Relaxed structures: amorphous Fe60Si20Ta20

A learned potential made each cell by melting and quenching, and DFT then relaxed it at 0 K.

A cell of the glass, with its volume free (Fe60Si20Ta20), relaxed in r2SCAN:
100
Lattice="10.9237 0 0 0 10.9237 0 0 0 10.9237" pbc="T T T"
Fe 0.948 9.523 0.002
Fe 2.901 5.349 0.081
Fe 10.415 2.777 0.515
Ta 6.044 4.189 0.576
Ta 9.875 7.06 0.611
Fe 9.212 9.522 0.747
Si 4.915 9.769 0.945
Ta 6.899 7.446 1.103
Si 6.567 1.716 1.212
Si 1.759 7.497 1.219
Fe 4.135 7.451 1.203
Fe 1.831 1.562 1.303
Fe 8.689 0.789 1.431
Si 0.041 0.138 1.592
Fe 1.39 3.994 1.627
Fe 4.29 1.552 1.656
Fe 2.59 10.011 1.741
Fe 8.25 3.164 1.879
Si 3.834 3.923 2.029
Si 10.016 4.708 2.047
Fe 0.306 8.914 2.409
Fe 7.619 9.496 2.52
Fe 7.728 5.427 2.634
Fe 5.944 0.135 2.663
Fe 5.254 5.779 2.732
Fe 10.494 2.16 2.759
Fe 2.607 5.769 2.823
Fe 0.346 6.553 2.944
Si 9.134 7.851 3.022
Fe 5.129 8.608 3.049
Ta 5.804 2.908 3.486
Fe 9.669 10.447 3.578
Fe 7.951 1.351 3.747
Ta 2.302 2.462 3.673
Ta 2.567 8.275 3.733
Fe 1.196 10.871 3.881
Fe 0.346 4.152 3.987
Ta 3.922 0.113 4.123
Si 8.756 3.697 4.148
Fe 9.461 5.949 4.382
Si 3.693 4.462 4.509
Ta 6.867 7.238 4.542
Si 6.615 9.822 4.556
Fe 4.292 6.644 4.715
Fe 0.183 8.573 4.871
Fe 5.925 4.856 5.137
Ta 10.513 1.821 5.221
Fe 8.746 8.881 5.195
Fe 6.095 0.9 5.337
Ta 1.38 6.003 5.337
Fe 4.642 8.892 5.547
Fe 4.499 2.583 5.872
Fe 2.28 9.669 5.938
Fe 2.159 1.138 5.954
Fe 7.581 2.853 5.959
Fe 1.883 3.501 5.988
Si 8.437 0.265 6.142
Fe 7.894 5.358 6.348
Si 10.082 6.972 6.325
Ta 10.169 4.238 6.582
Si 3.123 7.284 6.56
Fe 4.276 0.232 6.771
Fe 3.741 4.935 6.813
Fe 0.051 10.711 6.753
Si 5.925 4.061 7.313
Si 7.882 7.436 7.299
Ta 6.547 9.61 7.304
Ta 5.499 6.738 7.445
Fe 9.463 9.004 7.41
Fe 9.261 1.867 7.691
Fe 0.794 2.179 7.716
Ta 1.075 8.199 7.751
Fe 3.9 9.002 7.835
Ta 6.482 1.513 7.866
Fe 3.445 2.388 8.184
Ta 1.635 4.968 8.259
Fe 8.001 3.957 8.39
Ta 2.181 10.907 8.415
Ta 9.786 6.212 8.774
Fe 8.543 10.725 8.788
Fe 3.297 6.879 8.975
Fe 10.241 3.536 9.121
Fe 4.474 4.427 9.111
Si 4.847 10.753 9.129
Fe 7.257 6.028 9.375
Fe 7.909 8.359 9.596
Si 10.195 8.879 9.558
Ta 10.718 0.744 9.799
Fe 5.535 8.553 9.8
Fe 1.505 2.909 9.933
Fe 1.174 7.092 9.96
Fe 5.458 1.851 10.12
Ta 8.176 2.183 10.186
Fe 3.132 8.987 10.231
Si 5.137 6.329 10.293
Fe 3.194 0.605 10.624
Si 0.348 4.981 10.649
Fe 6.858 10.555 10.638
Si 3.587 2.962 10.766
Fe 8.668 4.763 10.902

A cell of the glass, with its volume free (Fe60Si20Ta20), relaxed in r2SCAN:
100
Lattice="10.8814 0 0 0 10.8814 0 0 0 10.8814" pbc="T T T"
Fe 9.789 2.351 0.147
Si 2.588 5.308 0.25
Fe 0.638 0.527 0.449
Fe 4.971 0.572 0.372
Fe 3.323 3.041 0.694
Fe 4.057 7.266 0.715
Ta 8.347 5.393 0.775
Fe 0.088 5.528 0.788
Fe 2.435 9.687 0.873
Fe 8.987 10.149 0.863
Fe 9.876 7.759 1.175
Ta 7.091 8.149 1.418
Fe 4.797 9.464 1.584
Ta 5.609 2.822 1.735
Fe 8.064 3.012 1.652
Fe 6.14 5.734 1.846
Si 3.299 0.747 1.924
Si 1.121 2.206 1.91
Si 0.266 9.563 1.95
Fe 7.006 0.17 2.05
Fe 3.926 5.019 2.14
Fe 1.528 4.399 2.313
Ta 1.918 7.011 2.358
Ta 9.5 1.194 2.657
Si 10.036 3.984 2.701
Si 9.363 6.476 3.023
Si 4.661 7.305 2.979
Fe 1.423 0.22 3.218
Fe 3.111 2.609 3.269
Ta 8.862 9.158 3.406
Fe 5.146 0.748 3.545
Fe 7.614 4.615 3.515
Si 6.119 9.359 3.601
Si 7.217 2.136 3.74
Fe 7.051 7.062 3.816
Ta 3.311 9.483 3.813
Fe 0.491 8.387 4.003
Fe 5.28 5.287 4.197
Si 2.875 4.798 4.25
Ta 0.606 2.519 4.498
Si 10.493 0.036 4.717
Fe 7.632 10.88 4.696
Ta 0.49 5.593 4.771
Fe 2.79 7.119 4.76
Si 4.593 3.049 4.93
Fe 3.274 1.065 5.2
Fe 9.181 7.12 5.202
Fe 9.208 4.427 5.264
Fe 5.174 7.636 5.317
Fe 6.657 3.565 5.732
Si 7.301 8.709 5.681
Fe 5.247 10.045 5.712
Fe 1.629 10.237 5.797
Ta 8.862 1.905 5.889
Si 6.155 1.242 5.981
Fe 2.443 3.423 5.987
Fe 9.568 9.332 6.03
Ta 7.111 5.956 6.205
Fe 0.694 8.02 6.246
Fe 4.305 5.079 6.407
Fe 1.973 5.753 6.945
Ta 3.262 8.202 6.933
Fe 10.575 0.414 7.212
Ta 0.208 3.531 7.24
Si 1.996 1.507 7.264
Fe 4.432 2.265 7.304
Fe 3.628 10.653 7.336
Ta 9.992 6.167 7.381
Fe 8.33 4.05 7.523
Ta 7.861 10.596 7.724
Fe 7.946 7.865 7.775
Fe 5.789 8.978 7.863
Fe 6.85 2.123 7.987
Fe 5.35 6.654 7.962
Si 5.867 4.238 8.057
Si 10.137 8.909 8.211
Fe 1.284 7.692 8.518
Si 9.124 2.095 8.582
Fe 1.468 10.115 8.594
Ta 3.009 3.823 8.737
Si 5.389 0.396 8.767
Fe 7.618 5.879 9.003
Fe 0.524 1.775 9.148
Fe 3.33 6.505 9.143
Si 0.973 5.449 9.199
Fe 9.772 4.361 9.536
Fe 9.691 0.009 9.589
Ta 3.814 9.137 9.7
Ta 2.901 1.113 9.849
Fe 5.194 2.572 9.831
Fe 10.047 6.903 9.83
Fe 7.5 3.613 9.927
Fe 8.405 8.519 9.977
Fe 6.019 7.446 10.101
Fe 0.128 9.185 10.429
Fe 6.466 9.771 10.36
Ta 7.428 1.201 10.549
Ta 5.218 5.026 10.526
Fe 1.091 3.421 10.667
Fe 1.604 7.491 10.827

A cell of the glass, with its volume free (Fe60Si20Ta20), relaxed in r2SCAN:
100
Lattice="10.9133 0 0 0 10.9133 0 0 0 10.9133" pbc="T T T"
Si 9.206 2.157 0.125
Fe 3.335 9.36 0.33
Si 4.937 3.594 0.413
Ta 5.683 7.509 0.624
Ta 7.697 0.014 0.741
Fe 2.468 7.181 0.816
Si 9.605 8.991 0.839
Fe 10.38 0.247 1.064
Fe 0.431 2.679 1.094
Ta 10.714 6.652 1.126
Fe 9.143 4.375 1.191
Fe 1.618 4.763 1.155
Fe 6.629 5.05 1.238
Si 5.339 9.978 1.419
Fe 7.285 2.709 1.496
Si 2.89 2.457 1.572
Fe 5.249 1.478 1.661
Fe 4.001 5.622 1.859
Fe 8.247 6.629 2.054
Ta 1.128 9.169 2.114
Fe 3.396 0.051 2.257
Fe 7.109 8.707 2.639
Si 1.159 0.856 2.701
Fe 5.269 3.785 2.748
Ta 9.552 2.038 2.856
Fe 10.694 4.507 2.886
Ta 3.764 8.288 2.938
Fe 5.907 6.456 3.01
Si 8.766 10.41 3.012
Fe 1.721 6.276 3.074
Fe 6.464 0.09 3.336
Fe 9.678 8.192 3.266
Fe 8.023 4.483 3.476
Fe 1.46 3.11 3.576
Si 6.786 2.387 3.881
Si 3.368 4.462 3.985
Ta 3.943 1.863 4.103
Fe 10.711 10.167 4.139
Si 7.822 6.965 4.341
Fe 10.121 6.108 4.403
Fe 2.249 10.261 4.403
Si 4.595 10.194 4.649
Fe 3.593 6.591 4.837
Fe 5.629 8.002 4.843
Ta 1.105 7.881 4.942
Fe 8.739 0.986 5.021
Ta 5.879 4.927 5.053
Fe 7.758 9.499 5.125
Ta 0.769 1.238 5.323
Fe 1.447 5.036 5.282
Ta 10.069 3.563 5.371
Fe 6.051 0.843 5.693
Fe 9.485 7.831 5.944
Fe 8.365 5.282 5.971
Fe 2.463 2.949 6.106
Fe 3.317 8.745 6.148
Fe 7.513 2.73 6.257
Fe 3.446 0.543 6.407
Si 10.018 10.189 6.486
Si 4.911 2.737 6.588
Fe 7.146 7.244 6.582
Fe 3.806 4.832 6.675
Si 4.875 6.872 6.884
Fe 2.365 6.776 7.05
Fe 7.843 0.158 7.08
Fe 9.773 1.579 7.242
Ta 10.741 5.923 7.166
Ta 5.674 9.464 7.178
Fe 0.586 3.148 7.57
Fe 0.964 0.318 7.818
Ta 6.455 4.605 7.811
Ta 0.805 8.587 7.826
Fe 9.054 3.827 7.918
Fe 8.464 8.771 7.873
Si 2.066 4.759 8.196
Fe 5.362 1.071 8.254
Fe 8.509 6.239 8.334
Si 2.617 1.821 8.447
Ta 3.181 10.229 8.695
Fe 8.062 1.817 8.909
Fe 4.185 3.565 8.872
Fe 6.309 7.359 8.87
Si 7.223 10.483 9.15
Ta 3.664 7.552 9.155
Fe 10.887 1.974 9.441
Ta 9.836 10.477 9.381
Fe 1.24 6.485 9.606
Fe 10.04 7.546 9.649
Ta 10.443 4.604 9.9
Fe 5.474 5.422 9.997
Fe 5.352 9.67 9.977
Fe 7.652 3.919 10.092
Fe 1.988 3.287 10.174
Fe 7.837 8.487 10.313
Fe 3.995 1.459 10.441
Si 6.282 1.783 10.351
Si 3.219 5.311 10.435
Fe 1.057 8.878 10.39
Si 8.116 6.162 10.637
Ta 1.672 0.556 10.88

A cell of the glass, with its volume free (Fe60Si20Ta20), relaxed in r2SCAN:
100
Lattice="10.9396 0 0 0 10.9396 0 0 0 10.9396" pbc="T T T"
Fe 9.112 3.705 0.05
Fe 2.047 6.977 0.184
Si 4.82 9.536 0.173
Si 10.136 1.482 0.36
Fe 5.166 4.584 0.354
Si 0.445 3.639 0.799
Fe 3.461 0.46 0.859
Fe 7.839 1.492 0.902
Fe 7.043 5.998 0.883
Ta 0.09 8.217 1.33
Fe 6.873 10.264 1.282
Si 7.341 3.788 1.595
Fe 3.743 6.043 1.597
Fe 5.817 7.92 1.631
Fe 8.322 8.178 1.638
Fe 3.381 8.397 1.714
Fe 1.05 1.49 1.773
Ta 3.001 3.38 1.876
Fe 1.249 5.576 1.876
Si 1.824 10.151 1.925
Ta 5.449 1.919 2.012
Ta 9.556 5.513 2.199
Ta 9.432 10.673 2.344
Fe 9.466 2.578 2.371
Fe 4.777 10.262 2.599
Fe 5.487 4.858 2.774
Si 7.208 6.664 3.248
Fe 0.827 3.672 3.296
Fe 1.742 7.413 3.291
Fe 7.237 9.081 3.418
Fe 7.191 0.496 3.562
Ta 2.765 1.098 3.688
Fe 4.684 7.385 3.727
Fe 9.727 7.977 3.747
Fe 0.452 10.049 3.724
Fe 3.082 5.391 3.751
Si 0.146 1.488 3.868
Ta 7.078 3.079 4.063
Fe 2.991 9.418 4.111
Fe 4.184 3.267 4.292
Si 9.678 3.863 4.356
Si 5.347 9.514 4.709
Fe 5.055 0.966 4.755
Fe 9.09 1.582 4.814
Fe 0.277 5.83 4.794
Fe 8.516 5.747 4.922
Si 2.079 3.983 5.289
Ta 5.733 5.474 5.39
Fe 6.943 7.788 5.436
Ta 8.956 10.02 5.374
Ta 0.894 8.587 5.602
Fe 2.479 6.417 5.782
Fe 0.627 0.33 5.856
Si 7.111 1.01 5.974
Fe 0.155 2.89 6.117
Fe 9.533 7.502 6.132
Fe 5.559 2.891 6.224
Fe 4.123 8.015 6.171
Fe 8.169 3.599 6.297
Ta 3.302 10.527 6.401
Fe 2.986 2.165 6.55
Fe 3.756 4.697 6.927
Fe 6.01 9.653 6.885
Si 10.061 5.176 7.036
Si 9.472 1.343 7.116
Fe 7.78 6.08 7.181
Fe 1.409 4.735 7.445
Fe 5.174 0.831 7.504
Fe 0.505 7.071 7.473
Si 7.923 8.555 7.479
Fe 6.266 4.41 7.82
Fe 5.567 7.045 7.802
Ta 10.288 9.745 7.905
Si 1.342 0.821 8.023
Fe 7.069 2.213 8.035
Fe 1.921 9.388 8.09
Fe 7.732 10.821 8.057
Fe 4.385 2.845 8.49
Ta 2.726 6.969 8.478
Fe 8.653 4.07 8.649
Fe 4.494 9.189 8.62
Fe 9.339 7.201 8.663
Ta 0.119 2.947 8.902
Si 4.619 5.252 9.036
Si 3.439 0.301 9.266
Fe 8.824 1.562 9.435
Si 7.016 5.804 9.523
Fe 0.391 8.19 9.733
Ta 0.062 5.628 9.844
Ta 6.133 0.568 9.995
Ta 6.877 8.433 9.972
Fe 6.781 3.191 10.24
Ta 2.562 4.585 10.29
Fe 1.972 2.018 10.422
Fe 2.681 9.037 10.372
Ta 0.828 10.682 10.431
Fe 4.598 7.122 10.495
Ta 9.058 9.95 10.507
Si 4.285 2.426 10.741
Si 9.07 7 10.869
